Relaxed surfaces of NiBe2O3 (P-4m2)

Miller indices refer to the conventional cell with roughly a = 2.7 Å, c = 12.5 Å. A slab's termination, or an adsorbate's site, needn't be the most stable one. Unless it was free, the lattice is the bulk crystal's, which may come from another functional.

A (116) slab (32 Be, 16 Ni and 48 O atoms), relaxed in r2SCAN:
96
Lattice="3.8604 0 0 0 17.0254 0 0 0 24.4954" pbc="T T F"
O 0.146 7.35 6.989
O 0.089 4.604 7.236
Ni 1.056 8.957 7.211
O 1.893 10.52 7.245
Be 0.766 5.983 7.342
O 0.073 1.91 7.396
Be 0.786 3.263 7.493
Ni 0.917 12.031 7.481
O 0.067 16.254 7.52
Be 0.779 0.575 7.64
O 0.01 13.598 7.569
Be 0.781 14.918 7.737
O 1.991 5.984 8.369
Be 2.904 4.643 8.469
Ni 2.928 7.609 8.488
Be 2.896 1.955 8.64
O 1.954 3.302 8.597
O 1.948 0.615 8.743
O 3.842 9.185 8.678
Ni 2.888 10.746 8.773
O 1.94 14.954 8.847
Be 2.89 16.294 8.765
Be 2.913 13.613 8.859
O 1.936 12.324 8.999
O 0.016 4.661 9.845
O 0.012 1.996 10.038
Be 0.977 3.34 9.975
Ni 0.997 6.264 9.967
Be 0.973 0.653 10.119
O 1.942 7.845 10.066
Ni 0.966 9.416 10.217
Be 0.972 14.998 10.227
O 0.007 16.338 10.161
Be 0.964 12.327 10.32
O 0.004 13.664 10.26
O 0.003 11.01 10.389
O 1.946 3.353 11.28
O 1.941 0.69 11.442
Be 2.909 2.031 11.373
Ni 2.915 4.952 11.418
O 0.021 6.524 11.517
Be 2.906 16.371 11.494
Ni 2.908 8.091 11.63
Be 2.903 13.692 11.596
O 1.938 15.032 11.552
Be 2.904 11.011 11.707
O 1.937 12.352 11.656
O 1.939 9.688 11.794
O 0.009 2.042 12.701
Be 0.973 0.719 12.789
O 0.007 16.403 12.839
Ni 0.978 3.638 12.865
O 0.008 13.723 12.943
Be 0.973 15.063 12.899
O 1.952 5.206 12.978
Be 0.976 12.384 13.001
Ni 0.985 6.778 13.077
Be 0.979 9.698 13.123
O 0.011 11.04 13.054
O 0.015 8.377 13.215
O 1.933 0.719 14.107
O 1.935 15.091 14.235
Be 2.894 16.428 14.176
Ni 2.896 2.314 14.279
O 1.937 12.417 14.334
Be 2.902 13.757 14.269
O 0.012 3.884 14.429
Be 2.903 11.077 14.376
Ni 2.928 5.465 14.529
Be 2.907 8.39 14.52
O 1.942 9.733 14.457
O 1.946 7.069 14.651
O 0.006 16.431 15.497
O 0.01 13.801 15.648
Be 0.983 15.142 15.636
Ni 0.958 0.983 15.722
Be 0.96 12.461 15.731
O 1.912 2.545 15.818
O 0.018 11.115 15.753
O 0.024 8.428 15.898
Be 0.965 9.775 15.855
Ni 0.998 4.12 16.007
Be 0.973 7.087 16.026
O 0.06 5.746 16.126
Be 2.711 13.837 16.758
Be 2.71 11.154 16.855
O 1.94 15.157 16.927
Be 2.716 8.467 17.003
O 1.997 12.501 16.976
Ni 2.848 16.724 17.015
O 2.003 9.82 17.099
Be 2.696 5.747 17.154
O 3.823 1.21 17.25
Ni 2.986 2.772 17.284
O 2.019 7.126 17.259
O 2.077 4.38 17.506

A (101) slab (16 Be, 8 Ni and 24 O atoms), relaxed in r2SCAN with the first 19 atoms held:
48
Lattice="2.7297 0 0 0 12.7745 0 0 0 24.7061" pbc="T T F"
Ni 1.365 0.048 10.522
Be 0 6.134 10.456
O 1.365 7.047 10.656
O 0 1.304 10.797
Ni 0 10.101 11.324
Be 1.365 4.016 11.39
O 0 4.929 11.59
Be 1.365 7.671 12.19
Be 0 1.895 12.323
O 0 8.554 12.383
O 1.365 2.811 12.524
O 0 11.025 12.923
Be 0 5.55 13.123
Ni 1.365 12.24 13.189
O 1.365 6.464 13.323
O 0 0.721 13.464
Ni 0 9.518 13.991
Be 1.365 3.433 14.057
O 0 4.346 14.257
O 1.365 3.885 7.238
Be 0 3.181 7.264
O 0 12.157 7.535
Ni 1.365 0.557 7.825
O 1.365 7.555 8.035
O 0 1.825 8.104
Be 0 6.856 8.064
Ni 0 10.773 8.62
Be 1.365 4.605 8.699
O 0 5.492 8.92
Be 1.365 8.299 9.485
Be 0 2.459 9.658
O 0 9.175 9.676
O 1.365 3.379 9.858
O 0 11.616 10.284
Be 1.365 7.085 14.827
O 0 7.964 15.021
Be 0 1.267 15.054
O 1.365 2.203 15.191
O 0 10.409 15.631
Be 0 4.985 15.839
Ni 1.365 11.645 15.879
O 1.365 5.911 15.999
O 0 0.069 16.094
Be 1.365 3.082 16.529
Ni 0 8.908 16.688
O 0 3.728 16.843
Be 1.365 6.819 17.338
O 0 7.394 17.754

A (201) slab (32 Be, 16 Ni and 48 O atoms), relaxed in r2SCAN with the first 38 atoms held:
96
Lattice="2.7297 0 0 0 25.1078 0 0 0 25.5428" pbc="T T F"
O 0 24.514 10.687
Ni 1.365 0.643 10.822
O 0 1.921 10.962
Be 0 15.373 11.06
O 1.365 16.304 11.162
Be 1.365 4.68 11.264
O 0 5.609 11.366
Be 0 19.092 11.467
O 1.365 20.022 11.569
Be 1.365 8.4 11.671
O 0 9.297 11.769
Ni 0 23.129 11.909
O 0 11.812 12.044
Ni 1.365 13.048 12.179
O 0 14.326 12.319
Be 0 2.67 12.417
O 1.365 3.602 12.519
Be 1.365 17.086 12.621
O 0 18.015 12.722
Be 0 6.39 12.824
O 1.365 7.319 12.926
Be 1.365 20.805 13.027
O 0 21.703 13.126
Ni 0 10.427 13.265
O 0 24.217 13.401
Ni 1.365 0.346 13.536
O 0 1.624 13.676
Be 0 15.076 13.774
O 1.365 16.008 13.876
Be 1.365 4.383 13.977
O 0 5.312 14.079
Be 0 18.795 14.181
O 1.365 19.725 14.282
Be 1.365 8.103 14.384
O 0 9.001 14.482
Ni 0 22.833 14.622
O 0 11.515 14.757
Ni 1.365 12.752 14.893
O 1.365 4.112 7.155
Be 0 3.414 7.256
O 1.365 7.816 7.551
Be 0 7.124 7.664
Ni 0 11.051 7.847
O 0 24.766 7.909
Ni 1.365 0.857 8.079
O 0 2.148 8.228
Be 1.365 4.976 8.541
O 1.365 16.578 8.48
Be 0 15.896 8.581
O 0 5.878 8.672
Be 1.365 8.691 8.928
O 1.365 20.256 8.904
O 0 9.563 9.04
Be 0 19.569 9.008
Ni 0 23.499 9.132
O 0 12.155 9.324
Ni 1.365 13.374 9.442
O 0 14.64 9.563
Be 0 2.944 9.708
O 1.365 3.877 9.811
Be 1.365 17.412 9.888
O 0 18.305 10.009
Be 0 6.683 10.147
O 1.365 7.609 10.228
Be 1.365 21.145 10.274
O 0 22.031 10.367
Ni 0 10.721 10.525
O 0 14.023 15
Be 0 2.339 15.2
O 1.365 3.277 15.234
Be 1.365 16.793 15.32
O 0 17.736 15.422
Be 0 6.106 15.579
O 1.365 7.026 15.631
Be 1.365 20.501 15.712
O 0 21.398 15.812
Ni 0 10.145 16.071
O 0 23.891 16.159
Ni 1.365 0.039 16.273
O 0 1.252 16.358
Be 1.365 4.294 16.477
Be 0 14.756 16.528
O 1.365 15.7 16.562
O 0 4.962 16.717
Be 1.365 8.058 16.874
Be 0 18.524 16.936
O 1.365 19.462 17.002
O 0 8.655 17.199
Ni 0 22.51 17.368
O 0 11.269 17.472
Ni 1.365 12.46 17.528
O 0 13.677 17.667
Be 1.365 16.7 17.816
O 0 17.375 18.059
Be 1.365 20.502 18.238
O 0 21.121 18.59

A (100) slab (16 Be, 8 Ni and 24 O atoms), relaxed in r2SCAN with the first 24 atoms held:
48
Lattice="2.7297 0 0 0 12.4795 0 0 0 23.5341" pbc="T T F"
Be 0 3.433 9.72
O 1.365 4.37 9.72
Be 0 7.174 9.72
O 1.365 8.109 9.72
Ni 0 11.236 9.72
O 0 0 11.085
Ni 1.365 1.244 11.085
O 0 2.529 11.085
Be 1.365 5.305 11.085
O 0 6.24 11.085
Be 1.365 9.047 11.085
O 0 9.95 11.085
Be 0 3.433 12.449
O 1.365 4.37 12.449
Be 0 7.174 12.449
O 1.365 8.109 12.449
Ni 0 11.236 12.449
O 0 0 13.814
Ni 1.365 1.244 13.814
O 0 2.529 13.814
Be 1.365 5.305 13.814
O 0 6.24 13.814
Be 1.365 9.047 13.814
O 0 9.95 13.814
O 1.365 4.354 7.02
O 1.365 8.043 7.039
Ni 0 11.29 7.008
Be 0 3.685 7.197
Be 0 7.371 7.222
Ni 1.365 1.275 8.336
O 0 2.546 8.309
Be 1.365 5.33 8.336
Be 1.365 9.058 8.327
O 0 0.052 8.369
O 0 6.231 8.357
O 0 9.933 8.351
Be 0 3.421 15.247
O 1.365 4.354 15.175
Be 0 7.19 15.218
O 1.365 8.113 15.17
Ni 0 11.259 15.269
Be 1.365 5.491 16.311
Be 1.365 9.27 16.295
O 0 0.049 16.54
Ni 1.365 1.238 16.48
O 0 2.459 16.493
O 0 6.183 16.476
O 0 9.902 16.55

A (100) slab (32 Be, 16 Ni and 48 O atoms), relaxed in r2SCAN:
96
Lattice="2.7297 0 0 0 24.959 0 0 0 24.8989" pbc="T T F"
O 0 0.002 6.912
Ni 1.365 1.22 6.994
O 0 9.889 6.972
O 0 2.441 7.098
O 0 6.162 7.127
Be 1.365 5.466 7.297
Be 1.365 9.247 7.276
Ni 0 23.834 8.247
Be 0 3.393 8.349
Ni 0 11.164 8.305
O 1.365 4.335 8.429
Be 0 7.17 8.381
O 1.365 8.102 8.416
O 1.365 16.787 8.362
O 1.365 20.531 8.378
Be 0 16.112 8.526
Be 0 19.859 8.555
Ni 1.365 13.666 9.64
O 0 14.945 9.625
Be 1.365 17.797 9.647
Be 1.365 21.58 9.619
O 0 22.472 9.626
O 0 0.027 9.725
Ni 1.365 1.264 9.749
O 0 12.427 9.658
O 0 18.705 9.682
O 0 2.528 9.799
Be 1.365 5.278 9.797
O 0 6.224 9.798
Be 1.365 9.004 9.807
O 0 9.9 9.788
Be 0 15.88 11.033
O 1.365 16.815 11.025
O 1.365 20.605 11.042
Ni 0 23.713 11.039
Be 0 3.422 11.147
Be 0 7.146 11.147
Ni 0 11.213 11.089
Be 0 19.667 11.059
O 1.365 4.35 11.163
O 1.365 8.084 11.158
O 0 12.458 12.45
Ni 1.365 13.699 12.415
O 0 14.978 12.382
Be 1.365 17.765 12.381
O 0 18.699 12.383
Be 1.365 21.521 12.395
O 0 22.435 12.411
O 0 24.937 12.449
Ni 1.365 1.22 12.484
O 0 2.498 12.516
Be 1.365 5.285 12.518
O 0 6.22 12.516
Be 1.365 9.041 12.504
O 0 9.956 12.488
O 1.365 16.829 13.736
O 1.365 20.564 13.741
Be 0 7.187 13.84
Be 0 15.901 13.752
Be 0 19.625 13.752
Ni 0 23.693 13.81
Be 0 3.401 13.866
O 1.365 4.335 13.873
O 1.365 8.125 13.857
Ni 0 11.234 13.86
O 0 15.008 15.1
Be 1.365 17.757 15.102
O 0 18.703 15.101
Be 1.365 21.484 15.092
O 0 22.38 15.111
O 0 6.226 15.217
O 0 12.507 15.174
Ni 1.365 13.743 15.15
O 0 24.906 15.241
Ni 1.365 1.186 15.259
O 0 2.466 15.274
Be 1.365 5.318 15.252
Be 1.365 9.1 15.28
O 0 9.993 15.273
Be 0 7.379 16.344
Be 0 3.633 16.373
O 1.365 4.308 16.537
O 1.365 8.052 16.521
Be 0 15.872 16.55
O 1.365 16.814 16.47
Be 0 19.65 16.518
O 1.365 20.581 16.483
Ni 0 23.644 16.594
Ni 0 11.354 16.652
Be 1.365 17.946 17.602
Be 1.365 21.726 17.623
O 0 14.92 17.801
O 0 18.641 17.772
Ni 1.365 13.7 17.905
O 0 22.368 17.927
O 0 12.481 17.987
